Relaxed structures from a DFT study of interstitial B at the metastable form of the Σ5 (310)[001] symmetric tilt grain boundary in θ-CuAl2

They can include metastable forms and reference structures, such as a clean host or a free molecule. Learned potentials proposed many of the starting structures, and made any amorphous part.

A periodic cell (Al112BCu56), relaxed in r2SCAN with the first 24 atoms held:
169
Lattice="9.5995 0 0 -2.3999 9.4891 0 0 0 26.8257" pbc="T T T"
Al 3.6 2.923 0.104
Al 8.4 2.923 0.104
Al -1.199 8.609 0.603
Al 3.6 8.609 0.603
Al 1.2 2.203 1.254
Al 6 2.203 1.254
Cu 0.021 4.552 1.333
Cu 2.38 4.552 1.333
Cu 4.82 4.552 1.333
Cu 7.179 4.552 1.333
Al 3.6 0.436 1.421
Al 8.4 0.436 1.421
Al 1.2 6.786 1.358
Al 6 6.786 1.358
Al 1.2 6.831 25.486
Al 6 6.831 25.486
Al 1.2 3.562 25.773
Al 6 3.562 25.773
Cu 0.025 1.041 26.032
Cu 2.376 1.041 26.032
Cu 4.824 1.041 26.032
Cu 7.175 1.041 26.032
Al -1.199 5.928 26.422
Al 3.6 5.928 26.422
Al 3.592 2.858 2.868
Al 8.387 2.857 2.867
Al -1.203 6.095 2.882
Al 3.6 6.095 2.884
Cu -0.003 8.315 2.967
Cu 2.397 8.309 2.971
Cu 4.796 8.313 2.969
Cu 7.196 8.307 2.972
Al 1.189 0.966 3.517
Al 5.99 0.968 3.518
Al 1.191 4.259 3.544
Al 5.992 4.259 3.547
Al 1.188 6.715 4.618
Al 5.987 6.713 4.626
Al 3.59 0.321 4.707
Al 8.39 0.318 4.711
Cu -0.02 2.586 5.042
Cu 2.388 2.583 5.044
Cu 4.783 2.587 5.049
Cu 7.184 2.583 5.051
Al -1.223 4.835 5.282
Al 3.591 4.835 5.286
Al -1.213 8.02 5.269
Al 3.592 8.02 5.27
Al 1.173 0.923 6.536
Al 5.973 0.92 6.544
Al 1.179 4.188 6.609
Al 5.979 4.165 6.656
Cu -0.024 6.402 6.875
Cu 2.378 6.408 6.873
Cu 4.778 6.396 6.892
Cu 7.174 6.399 6.888
Al 1.173 8.633 7.125
Al 5.969 8.628 7.127
Al 3.576 2.335 7.262
Al 8.376 2.334 7.261
Al 3.579 4.759 8.454
Al 8.359 4.759 8.453
Al -1.23 7.969 8.466
Al 3.569 7.968 8.475
Cu -0.037 0.683 8.762
Cu 2.371 0.688 8.759
Cu 4.763 0.687 8.771
Cu 7.173 0.687 8.768
Al 5.964 2.941 9.04
Al 1.169 2.956 8.954
Al 1.173 6.132 9.112
Al 5.969 6.102 9.145
Al 5.958 8.521 10.35
Al 3.575 2.2 10.404
Al 8.353 2.207 10.395
Al 1.176 8.527 10.35
Cu 4.76 4.449 10.746
Cu 7.166 4.448 10.744
Cu -0.05 4.496 10.672
Cu 2.379 4.495 10.674
Al -1.244 6.765 10.833
Al 3.581 6.773 10.85
Al 1.167 0.265 10.931
Al 5.968 0.313 10.943
Al 1.158 2.684 11.791
Al 5.961 2.633 12.08
Al 1.17 5.831 12.385
Al 5.958 5.843 12.409
Cu -0.006 8.364 12.613
Cu 2.345 8.399 12.635
Cu 4.79 8.398 12.631
Cu 7.14 8.372 12.62
Al 3.543 3.525 12.953
Al 8.382 3.533 12.955
Al -1.214 6.491 13.532
Al 3.543 6.516 13.556
Al 3.623 0.812 14.006
Al 8.327 0.803 14.015
Al 1.182 2.322 14.296
Al 1.156 7.235 14.684
Al 5.968 7.244 14.683
Al 5.969 2.679 14.771
Cu -0.004 4.811 14.786
Cu 2.337 4.804 14.781
Cu 4.78 4.89 14.752
Cu 7.146 4.895 14.757
Al -1.226 8.99 14.849
Al 3.566 9.01 14.873
B 1.162 3.378 16.136
Al -1.244 6.601 16.303
Al 3.589 6.599 16.305
Cu 4.767 1.19 16.394
Cu 7.182 1.193 16.393
Cu -0.012 1.269 16.363
Cu 2.36 1.251 16.359
Al 3.624 3.426 16.407
Al 8.308 3.436 16.414
Al 1.168 8.55 16.924
Al 5.986 8.553 16.92
Al 5.971 5.242 16.989
Al 1.172 5.348 17.021
Al 5.975 2.78 18.099
Al -1.227 9.212 18.127
Al 3.576 9.186 18.123
Al 1.181 2.747 18.193
Cu -0.03 6.939 18.478
Cu 2.39 6.916 18.483
Cu 4.783 6.937 18.487
Cu 7.174 6.953 18.477
Al 3.598 1.488 18.714
Al 8.359 1.495 18.715
Al 3.637 4.684 18.764
Al 8.326 4.696 18.768
Al 1.187 8.585 19.964
Al 5.989 8.598 19.966
Al 1.177 5.348 20.094
Al 5.982 5.343 20.093
Cu -0.022 3.119 20.333
Cu 2.392 3.118 20.337
Cu 4.79 3.099 20.36
Cu 7.177 3.109 20.361
Al 1.189 0.869 20.566
Al 5.992 0.866 20.55
Al -1.215 7.158 20.696
Al 3.587 7.153 20.7
Al 3.589 1.511 21.899
Al 8.389 1.514 21.895
Al 3.597 4.74 21.925
Al 8.394 4.748 21.921
Cu -0.011 8.794 22.184
Cu 2.401 8.798 22.186
Cu 4.788 8.797 22.187
Cu 7.199 8.798 22.191
Al 1.2 6.555 22.478
Al 5.998 6.554 22.478
Al 1.193 3.391 22.583
Al 5.995 3.386 22.598
Al 1.199 0.957 23.761
Al 6.001 0.953 23.768
Al -1.194 7.314 23.893
Al 3.601 7.311 23.891
Al 3.605 2.715 24.249
Al 8.402 2.716 24.248
Cu -0.005 5.035 24.171
Cu 2.409 5.033 24.173
Cu 4.796 5.037 24.179
Cu 7.209 5.036 24.176
Al 1.195 9.153 24.344
Al 5.995 9.155 24.349

A periodic cell (Al112BCu56), relaxed in r2SCAN with the first 24 atoms held:
169
Lattice="9.5995 0 0 -2.3999 9.4891 0 0 0 26.8257" pbc="T T T"
Al 3.6 2.923 0.104
Al 8.4 2.923 0.104
Al -1.199 8.609 0.603
Al 3.6 8.609 0.603
Al 1.2 2.203 1.254
Al 6 2.203 1.254
Cu 0.021 4.552 1.333
Cu 2.38 4.552 1.333
Cu 4.82 4.552 1.333
Cu 7.179 4.552 1.333
Al 3.6 0.436 1.421
Al 8.4 0.436 1.421
Al 1.2 6.786 1.358
Al 6 6.786 1.358
Al 1.2 6.831 25.486
Al 6 6.831 25.486
Al 1.2 3.562 25.773
Al 6 3.562 25.773
Cu 0.025 1.041 26.032
Cu 2.376 1.041 26.032
Cu 4.824 1.041 26.032
Cu 7.175 1.041 26.032
Al -1.199 5.928 26.422
Al 3.6 5.928 26.422
Al 3.588 2.865 2.867
Al 8.388 2.859 2.875
Al -1.203 6.097 2.886
Al 3.596 6.095 2.887
Cu -0.006 8.314 2.97
Cu 2.395 8.309 2.974
Cu 4.795 8.314 2.974
Cu 7.193 8.31 2.978
Al 1.181 0.972 3.522
Al 5.989 0.971 3.519
Al 1.19 4.269 3.55
Al 5.992 4.268 3.549
Al 1.184 6.724 4.64
Al 5.984 6.718 4.638
Al 3.584 0.328 4.697
Al 8.385 0.324 4.718
Cu 2.382 2.592 5.043
Cu 4.778 2.597 5.041
Cu -0.022 2.601 5.056
Cu 7.18 2.595 5.056
Al -1.222 4.845 5.292
Al 3.579 4.839 5.298
Al -1.215 8.019 5.28
Al 3.588 8.02 5.278
Al 1.151 0.931 6.531
Al 5.986 0.932 6.531
Al 1.178 4.156 6.669
Al 5.971 4.16 6.671
Cu -0.029 6.388 6.91
Cu 2.372 6.397 6.902
Cu 4.774 6.399 6.901
Cu 7.169 6.399 6.905
Al 1.165 8.627 7.098
Al 5.964 8.636 7.14
Al 8.367 2.345 7.277
Al 3.572 2.352 7.256
Al 8.349 4.75 8.487
Al 3.576 4.757 8.482
Al -1.239 7.981 8.468
Al 3.566 7.976 8.473
Cu 2.358 0.691 8.702
Cu 4.766 0.689 8.706
Cu -0.047 0.696 8.792
Cu 7.165 0.701 8.798
Al 1.177 2.922 9.076
Al 5.937 2.938 9.078
Al 1.173 6.054 9.149
Al 5.956 6.126 9.163
Al 1.166 8.507 10.243
Al 8.349 2.239 10.439
Al 5.955 8.556 10.377
Al 3.557 2.152 10.452
Cu -0.054 4.478 10.741
Cu 7.161 4.501 10.742
Cu 2.369 4.421 10.76
Cu 4.742 4.446 10.764
Al -1.236 6.783 10.837
Al 3.552 6.757 10.835
Al 1.236 0.376 10.951
Al 5.886 0.398 10.969
B 3.573 0.574 11.936
Al 1.104 2.694 12.091
Al 5.993 2.732 12.103
Al 1.159 5.858 12.407
Al 5.958 5.949 12.351
Cu -0.019 8.427 12.623
Cu 2.348 8.431 12.634
Cu 4.784 8.463 12.622
Cu 7.136 8.467 12.624
Al 3.542 3.577 13.011
Al 8.357 3.619 12.997
Al -1.246 6.578 13.535
Al 3.566 6.569 13.527
Al 8.366 0.901 14.006
Al 3.569 0.877 14.13
Cu -0.016 4.94 14.749
Al 1.161 7.275 14.697
Al 5.955 7.287 14.673
Al 1.165 2.709 14.773
Al 5.965 2.707 14.784
Cu 4.779 4.942 14.761
Cu 7.133 4.939 14.75
Cu 2.342 4.952 14.764
Al -1.266 9.031 14.875
Al 3.593 9.033 14.876
Al 3.561 3.407 16.325
Al 8.364 3.409 16.322
Al -1.225 6.621 16.303
Al 3.57 6.627 16.305
Cu -0.034 1.192 16.396
Cu 2.365 1.173 16.386
Cu 4.773 1.181 16.394
Cu 7.173 1.187 16.396
Al 5.973 8.522 16.941
Al 1.169 5.221 16.982
Al 5.969 5.233 16.976
Al 1.176 8.518 16.961
Al 1.178 2.77 18.058
Al 5.979 2.779 18.056
Al -1.228 9.165 18.129
Al 3.576 9.164 18.132
Cu -0.022 6.898 18.488
Cu 2.383 6.891 18.487
Cu 4.779 6.904 18.481
Cu 7.183 6.9 18.476
Al 3.58 1.468 18.694
Al 8.378 1.472 18.699
Al 3.587 4.652 18.724
Al 8.384 4.652 18.724
Al 1.194 8.564 19.963
Al 5.993 8.565 19.966
Al 1.186 5.31 20.086
Al 5.987 5.317 20.082
Cu -0.008 3.082 20.32
Cu 2.392 3.085 20.32
Cu 4.793 3.083 20.318
Cu 7.192 3.091 20.324
Al 1.197 0.853 20.546
Al 6 0.855 20.548
Al -1.212 7.136 20.7
Al 3.594 7.138 20.7
Al 3.597 1.505 21.892
Al 8.398 1.506 21.893
Al 3.601 4.723 21.907
Al 8.4 4.725 21.909
Cu -0.007 8.787 22.18
Cu 2.405 8.791 22.184
Cu 4.793 8.789 22.185
Cu 7.205 8.79 22.187
Al 1.201 6.539 22.467
Al 6 6.54 22.465
Al 1.198 3.382 22.573
Al 5.997 3.382 22.575
Al 6 0.95 23.761
Al 1.201 0.95 23.761
Al -1.197 7.298 23.874
Al 3.603 7.297 23.871
Al 3.601 2.712 24.245
Al 8.403 2.71 24.245
Cu -0.005 5.029 24.173
Cu 2.41 5.029 24.17
Cu 4.795 5.031 24.172
Cu 7.209 5.029 24.173
Al 1.199 9.151 24.343
Al 5.999 9.151 24.345

A periodic cell (Al112BCu56), relaxed in r2SCAN with the first 24 atoms held:
169
Lattice="9.5995 0 0 -2.3999 9.4891 0 0 0 26.8257" pbc="T T T"
Al 3.6 2.923 0.104
Al 8.4 2.923 0.104
Al -1.199 8.609 0.603
Al 3.6 8.609 0.603
Al 1.2 2.203 1.254
Al 6 2.203 1.254
Cu 0.021 4.552 1.333
Cu 2.38 4.552 1.333
Cu 4.82 4.552 1.333
Cu 7.179 4.552 1.333
Al 3.6 0.436 1.421
Al 8.4 0.436 1.421
Al 1.2 6.786 1.358
Al 6 6.786 1.358
Al 1.2 6.831 25.486
Al 6 6.831 25.486
Al 1.2 3.562 25.773
Al 6 3.562 25.773
Cu 0.025 1.041 26.032
Cu 2.376 1.041 26.032
Cu 4.824 1.041 26.032
Cu 7.175 1.041 26.032
Al -1.199 5.928 26.422
Al 3.6 5.928 26.422
Al 3.589 2.858 2.876
Al 8.387 2.858 2.874
Al -1.204 6.089 2.893
Al 3.6 6.089 2.896
Cu -0.004 8.309 2.976
Cu 2.395 8.302 2.982
Cu 4.795 8.312 2.972
Cu 7.194 8.307 2.975
Al 1.188 0.968 3.522
Al 5.983 0.969 3.518
Al 1.191 4.259 3.554
Al 5.989 4.256 3.55
Al 1.187 6.704 4.649
Al 5.981 6.708 4.633
Al 3.588 0.312 4.718
Al 8.386 0.318 4.706
Cu -0.022 2.589 5.058
Cu 2.382 2.583 5.063
Cu 4.777 2.585 5.059
Cu 7.181 2.583 5.057
Al -1.218 4.828 5.303
Al 3.574 4.83 5.308
Al -1.213 7.999 5.276
Al 3.584 8.007 5.287
Al 1.169 0.912 6.525
Al 5.968 0.924 6.542
Al 1.174 4.147 6.684
Al 5.973 4.152 6.674
Cu -0.026 6.369 6.923
Cu 2.373 6.378 6.929
Cu 4.773 6.382 6.901
Cu 7.168 6.382 6.891
Al 1.174 8.612 7.125
Al 5.958 8.615 7.12
Al 3.571 2.359 7.28
Al 8.371 2.362 7.278
Al -1.239 7.955 8.445
Al 8.367 4.75 8.53
Al 3.562 4.75 8.535
Al 3.57 7.976 8.472
Cu -0.051 0.683 8.725
Cu 2.375 0.685 8.73
Cu 4.761 0.701 8.764
Cu 7.167 0.704 8.756
Al 1.157 2.93 9.082
Al 5.963 2.959 9.073
Al 1.17 6.078 9.182
Al 5.96 6.07 9.155
Al 1.202 8.542 10.316
Al 5.921 8.512 10.325
Al 3.568 2.186 10.445
Al 8.351 2.171 10.451
Al 1.15 0.137 10.784
Cu 7.176 4.446 10.789
Cu 4.737 4.454 10.792
Al -1.317 6.759 10.816
Al 3.633 6.796 10.834
Al 5.972 0.398 10.927
Cu -0.029 4.424 10.869
Cu 2.344 4.427 10.87
Al 1.157 2.321 12.023
Al 5.953 2.697 12.129
Al 1.161 6.304 12.111
Al 5.955 5.907 12.4
Cu -0.022 8.532 12.631
Cu 2.339 8.547 12.631
Cu 4.788 8.525 12.62
Cu 7.123 8.504 12.62
Al 3.487 3.521 13.032
Al 8.426 3.521 13.031
B 1.154 4.203 12.983
Al -1.249 6.644 13.518
Al 3.565 6.662 13.528
Al 3.553 0.945 14.045
Al 8.364 0.932 14.023
Cu -0.013 4.979 14.7
Cu 2.329 4.985 14.696
Cu 4.769 4.968 14.705
Cu 7.14 4.968 14.705
Al 5.958 7.332 14.667
Al 1.153 7.354 14.663
Al 1.161 2.724 14.78
Al 5.956 2.734 14.8
Al 3.564 9.113 14.843
Al -1.247 9.081 14.861
Al 3.561 3.434 16.289
Al 8.352 3.428 16.287
Al -1.233 6.648 16.272
Al 3.57 6.654 16.275
Cu -0.035 1.211 16.396
Cu 2.36 1.218 16.405
Cu 4.759 1.214 16.41
Cu 7.164 1.201 16.401
Al 1.166 5.25 16.947
Al 5.964 5.245 16.939
Al 5.968 8.546 16.943
Al 1.167 8.553 16.939
Al 1.174 2.81 18.056
Al 5.974 2.805 18.052
Al -1.232 9.187 18.13
Al 3.567 9.189 18.131
Cu -0.026 6.918 18.455
Cu 2.379 6.911 18.452
Cu 4.774 6.918 18.467
Cu 7.176 6.913 18.46
Al 3.573 1.494 18.7
Al 8.371 1.493 18.694
Al 3.58 4.665 18.7
Al 8.383 4.664 18.697
Al 1.191 8.575 19.954
Al 5.986 8.575 19.96
Al 1.18 5.335 20.067
Al 5.981 5.333 20.062
Cu -0.013 3.101 20.312
Cu 2.386 3.112 20.32
Cu 4.786 3.104 20.313
Cu 7.186 3.108 20.314
Al 1.196 0.87 20.543
Al 5.991 0.868 20.545
Al -1.211 7.148 20.681
Al 3.584 7.146 20.685
Al 3.594 1.52 21.886
Al 8.391 1.515 21.882
Al 3.597 4.742 21.907
Al 8.396 4.742 21.9
Cu -0.009 8.797 22.175
Cu 2.402 8.799 22.18
Cu 4.79 8.795 22.179
Cu 7.203 8.799 22.178
Al 1.198 6.547 22.46
Al 6 6.548 22.461
Al 1.194 3.39 22.57
Al 5.994 3.392 22.568
Al 1.2 0.957 23.759
Al 6 0.956 23.757
Al -1.196 7.303 23.869
Al 3.6 7.301 23.867
Al 3.603 2.717 24.244
Al 8.402 2.715 24.24
Cu -0.006 5.035 24.168
Cu 2.408 5.033 24.171
Cu 4.795 5.035 24.17
Cu 7.208 5.034 24.167
Al 1.197 9.152 24.34
Al 5.998 9.153 24.34

A slab (Al112BCu56), relaxed in r2SCAN with the first 24 atoms held:
169
Lattice="9.5995 0 0 -2.3999 9.4891 0 0 0 39.15" pbc="T T F"
Al 1.202 6.825 18.48
Al 6.001 6.825 18.48
Al 1.202 3.579 18.765
Al 6.001 3.579 18.765
Cu 0.028 1.049 19.015
Cu 2.376 1.049 19.015
Cu 4.827 1.049 19.015
Cu 7.175 1.049 19.015
Al -1.198 5.928 19.406
Al 3.602 5.928 19.406
Al 3.602 2.924 19.927
Al 8.401 2.924 19.927
Al -1.198 8.62 20.423
Al 3.602 8.62 20.423
Al 1.202 2.212 21.069
Al 6.001 2.212 21.069
Al 3.602 0.432 21.234
Al 8.401 0.432 21.234
Cu 0.023 4.559 21.152
Cu 2.381 4.559 21.152
Cu 4.822 4.559 21.152
Cu 7.181 4.559 21.152
Al 1.202 6.794 21.172
Al 6.001 6.794 21.172
Al -1.209 6.894 6.511
Al 3.59 6.895 6.511
Al 1.19 7.231 7.51
Al 5.99 7.231 7.509
Cu 2.391 5.014 7.649
Cu 7.19 5.014 7.649
Cu -0.009 5.014 7.652
Cu 4.79 5.014 7.652
Al 1.19 2.911 8.12
Al 5.99 2.912 8.121
Al -1.198 8.996 8.101
Al 3.604 8.996 8.102
Al 3.59 3.433 9.23
Al 8.39 3.433 9.23
Al -1.209 6.537 9.284
Al 3.591 6.537 9.285
Cu -0.003 1.214 9.484
Cu 2.391 1.217 9.484
Cu 4.797 1.214 9.484
Cu 7.191 1.217 9.485
Al 1.194 8.522 9.84
Al 5.993 8.522 9.84
Al 1.194 5.283 9.905
Al 5.994 5.283 9.905
Al 1.193 2.846 11.062
Al 5.992 2.847 11.062
Al -1.209 9.164 11.143
Al 3.591 9.164 11.144
Cu -0.007 6.919 11.444
Cu 2.393 6.918 11.447
Cu 4.793 6.918 11.445
Cu 7.194 6.918 11.447
Al 3.596 4.651 11.647
Al 8.395 4.651 11.647
Al 3.595 1.508 11.715
Al 8.395 1.508 11.715
Al 1.194 8.574 12.939
Al 5.994 8.573 12.939
Al 1.19 5.342 13.035
Al 5.99 5.341 13.036
Cu -0.005 3.112 13.311
Cu 2.39 3.114 13.309
Cu 4.795 3.112 13.311
Cu 7.19 3.114 13.308
Al 1.195 0.871 13.553
Al 5.994 0.872 13.554
Al -1.202 7.14 13.666
Al 3.597 7.14 13.665
Al 3.59 1.518 14.884
Al 8.389 1.519 14.883
Al 3.596 4.733 14.897
Al 8.396 4.732 14.898
Cu -0.009 8.789 15.167
Cu 2.403 8.788 15.168
Cu 4.79 8.788 15.169
Cu 7.202 8.789 15.167
Al 1.199 6.546 15.449
Al 6 6.547 15.449
Al 1.2 3.38 15.561
Al 5.999 3.381 15.559
Al 1.201 0.955 16.746
Al 5.999 0.957 16.744
Al -1.201 7.307 16.879
Al 3.597 7.306 16.878
Cu -0.005 5.031 17.147
Cu 2.408 5.032 17.148
Cu 4.795 5.031 17.145
Cu 7.207 5.032 17.149
Al 3.605 2.716 17.242
Al 8.406 2.717 17.241
Al 1.2 9.153 17.331
Al 6 9.153 17.331
Al 3.605 2.856 22.685
Al 8.401 2.859 22.685
Al -1.197 6.095 22.713
Al 3.604 6.095 22.711
Cu 0.002 8.311 22.803
Cu 2.401 8.311 22.806
Cu 4.801 8.312 22.802
Cu 7.2 8.311 22.799
Al 1.2 0.977 23.33
Al 5.996 0.977 23.328
Al 1.2 4.269 23.365
Al 5.998 4.268 23.369
Al 3.6 0.325 24.544
Al 8.399 0.332 24.535
Al 1.206 6.715 24.474
Al 6 6.719 24.469
Cu 0.001 2.598 24.864
Cu 2.402 2.598 24.868
Cu 4.796 2.594 24.874
Cu 7.199 2.595 24.865
Al -1.204 4.847 25.13
Al 3.596 4.849 25.122
Al -1.198 8.031 25.103
Al 3.6 8.031 25.113
Al 1.202 0.94 26.357
Al 6.005 0.945 26.378
Al 1.195 4.16 26.501
Al 6.003 4.167 26.488
Cu 0 6.412 26.742
Cu 2.4 6.403 26.738
Cu 4.801 6.414 26.724
Cu 7.2 6.424 26.734
Al 1.214 8.644 26.958
Al 5.987 8.651 26.955
Al 3.609 2.371 27.092
Al 8.391 2.355 27.07
Al -1.197 4.761 28.285
Al 3.6 4.79 28.314
Al -1.194 7.965 28.363
Al 3.603 7.958 28.366
Cu -0.015 0.724 28.55
Cu 2.421 0.718 28.552
Cu 4.813 0.71 28.604
Cu 7.193 0.717 28.603
Al 1.207 2.947 28.889
Al 5.999 2.964 28.895
Al 1.208 6.08 28.995
Al 5.99 6.114 28.972
Al 1.242 8.554 30.111
Al 5.962 8.571 30.105
Al 3.633 2.253 30.204
Al 8.376 2.27 30.194
Cu 4.793 4.51 30.544
Cu 7.213 4.517 30.525
Al 1.204 0.282 30.611
Cu 2.392 4.45 30.602
Cu 0.014 4.46 30.574
Al -1.186 6.725 30.802
Al 3.586 6.728 30.807
Al 5.996 0.45 30.883
Al 6 6.206 31.936
Al 6.019 2.83 32.048
Al 1.201 6.191 31.98
Al 1.203 2.657 32.175
Cu 2.39 8.336 32.333
Cu 4.805 8.339 32.323
Cu -0.012 8.309 32.398
Cu 7.208 8.318 32.385
Al 3.436 0.982 32.639
Al 8.56 0.994 32.62
Al 3.627 3.67 32.648
Al 8.397 3.698 32.64
B 1.199 0.543 32.747

A slab (Al112BCu56), relaxed in r2SCAN with the first 24 atoms held:
169
Lattice="9.5995 0 0 -2.3999 9.4891 0 0 0 39.15" pbc="T T F"
Al 1.202 6.825 18.48
Al 6.001 6.825 18.48
Al 1.202 3.579 18.765
Al 6.001 3.579 18.765
Cu 0.028 1.049 19.015
Cu 2.376 1.049 19.015
Cu 4.827 1.049 19.015
Cu 7.175 1.049 19.015
Al -1.198 5.928 19.406
Al 3.602 5.928 19.406
Al 3.602 2.924 19.927
Al 8.401 2.924 19.927
Al -1.198 8.62 20.423
Al 3.602 8.62 20.423
Al 1.202 2.212 21.069
Al 6.001 2.212 21.069
Al 3.602 0.432 21.234
Al 8.401 0.432 21.234
Cu 0.023 4.559 21.152
Cu 2.381 4.559 21.152
Cu 4.822 4.559 21.152
Cu 7.181 4.559 21.152
Al 1.202 6.794 21.172
Al 6.001 6.794 21.172
Al -1.207 6.897 6.514
Al 3.592 6.897 6.513
Al 1.192 7.233 7.51
Al 5.991 7.233 7.51
Cu -0.007 5.016 7.655
Cu 2.393 5.017 7.651
Cu 4.793 5.017 7.654
Cu 7.192 5.017 7.652
Al 1.192 2.913 8.123
Al 5.992 2.913 8.123
Al -1.196 8.999 8.101
Al 3.601 8.999 8.101
Al 3.592 3.435 9.23
Al 8.392 3.434 9.232
Al -1.206 6.54 9.286
Al 3.594 6.54 9.286
Cu -0.002 1.216 9.485
Cu 2.393 1.218 9.486
Cu 4.797 1.216 9.485
Cu 7.192 1.218 9.486
Al 1.195 8.523 9.841
Al 5.995 8.522 9.841
Al 1.196 5.285 9.906
Al 5.995 5.285 9.907
Al 1.193 2.848 11.063
Al 5.993 2.848 11.063
Al -1.207 9.164 11.143
Al 3.592 9.164 11.143
Cu -0.005 6.919 11.447
Cu 2.396 6.919 11.448
Cu 4.795 6.919 11.447
Cu 7.195 6.919 11.448
Al 3.597 4.651 11.648
Al 8.397 4.652 11.649
Al 3.596 1.509 11.716
Al 8.396 1.51 11.716
Al 1.196 8.574 12.939
Al 5.995 8.575 12.939
Al 1.192 5.342 13.037
Al 5.993 5.342 13.038
Cu -0.004 3.112 13.312
Cu 2.391 3.114 13.31
Cu 4.796 3.113 13.312
Cu 7.19 3.114 13.31
Al 1.196 0.872 13.553
Al 5.995 0.872 13.552
Al -1.201 7.141 13.666
Al 3.599 7.141 13.666
Al 3.591 1.518 14.885
Al 8.391 1.519 14.885
Al 3.596 4.733 14.898
Al 8.396 4.733 14.898
Cu -0.008 8.789 15.169
Cu 2.404 8.789 15.166
Cu 4.792 8.79 15.168
Cu 7.204 8.789 15.166
Al 1.201 6.548 15.45
Al 6.001 6.548 15.45
Al 1.2 3.38 15.56
Al 6.001 3.382 15.561
Al 1.202 0.957 16.745
Al 6.001 0.955 16.745
Al -1.201 7.307 16.877
Al 3.598 7.306 16.875
Cu -0.004 5.031 17.147
Cu 2.408 5.032 17.149
Cu 4.795 5.033 17.145
Cu 7.208 5.032 17.149
Al 3.606 2.717 17.242
Al 8.404 2.717 17.241
Al 1.202 9.153 17.331
Al 6.001 9.153 17.33
Al 3.599 2.857 22.683
Al 8.399 2.859 22.687
Al -1.195 6.096 22.712
Al 3.601 6.1 22.703
Cu -0.001 8.316 22.801
Cu 2.4 8.315 22.794
Cu 4.8 8.317 22.799
Cu 7.201 8.315 22.803
Al 1.194 0.985 23.333
Al 5.995 0.983 23.332
Al 1.193 4.271 23.365
Al 5.994 4.269 23.362
Al 3.598 0.334 24.538
Al 8.396 0.337 24.538
Al 1.195 6.723 24.463
Al 5.999 6.724 24.464
Cu -0.008 2.604 24.876
Cu 2.393 2.601 24.869
Cu 4.794 2.602 24.868
Cu 7.195 2.603 24.872
Al -1.209 4.855 25.129
Al 3.589 4.852 25.11
Al -1.203 8.04 25.111
Al 3.594 8.044 25.099
Al 1.19 0.948 26.38
Al 5.998 0.949 26.379
Al 1.194 4.175 26.503
Al 5.992 4.171 26.5
Cu -0.012 6.425 26.737
Cu 2.389 6.426 26.71
Cu 4.795 6.42 26.709
Cu 7.197 6.423 26.737
Al 1.176 8.662 26.962
Al 6.004 8.658 26.96
Al 3.589 2.342 27.074
Al 8.398 2.358 27.097
Al 3.587 4.772 28.249
Al -1.199 4.769 28.317
Al 3.597 8.008 28.274
Al -1.206 7.947 28.417
Cu -0.003 0.702 28.605
Cu 2.375 0.71 28.604
Cu 4.798 0.714 28.603
Cu 7.196 0.712 28.604
Al 1.157 2.969 28.909
Al 6.022 2.956 28.895
Al 1.178 6.129 28.98
Al 5.999 6.103 28.966
Al 3.587 2.317 30.039
Al 1.193 8.595 30.136
Al 5.98 8.565 30.139
Al 8.392 2.226 30.223
Cu 4.77 4.528 30.519
Cu 2.414 4.554 30.537
Cu -0.004 4.497 30.621
Cu 7.19 4.47 30.594
Al 3.569 6.859 30.633
Al 1.144 0.435 30.887
Al 6.024 0.431 30.878
Al -1.197 6.727 30.851
Al 1.366 2.865 32.049
Al 6.018 6.124 32.033
Al 5.813 2.857 32.063
B 3.593 3.18 32.094
Al 1.186 6.203 32.051
Cu 7.171 8.259 32.342
Cu -0.007 8.356 32.348
Cu 4.771 8.213 32.378
Cu 2.373 8.371 32.37
Al 3.562 1.05 32.521
Al 8.353 0.875 32.605
Al 8.387 3.504 32.654
Al 3.588 5.256 32.868
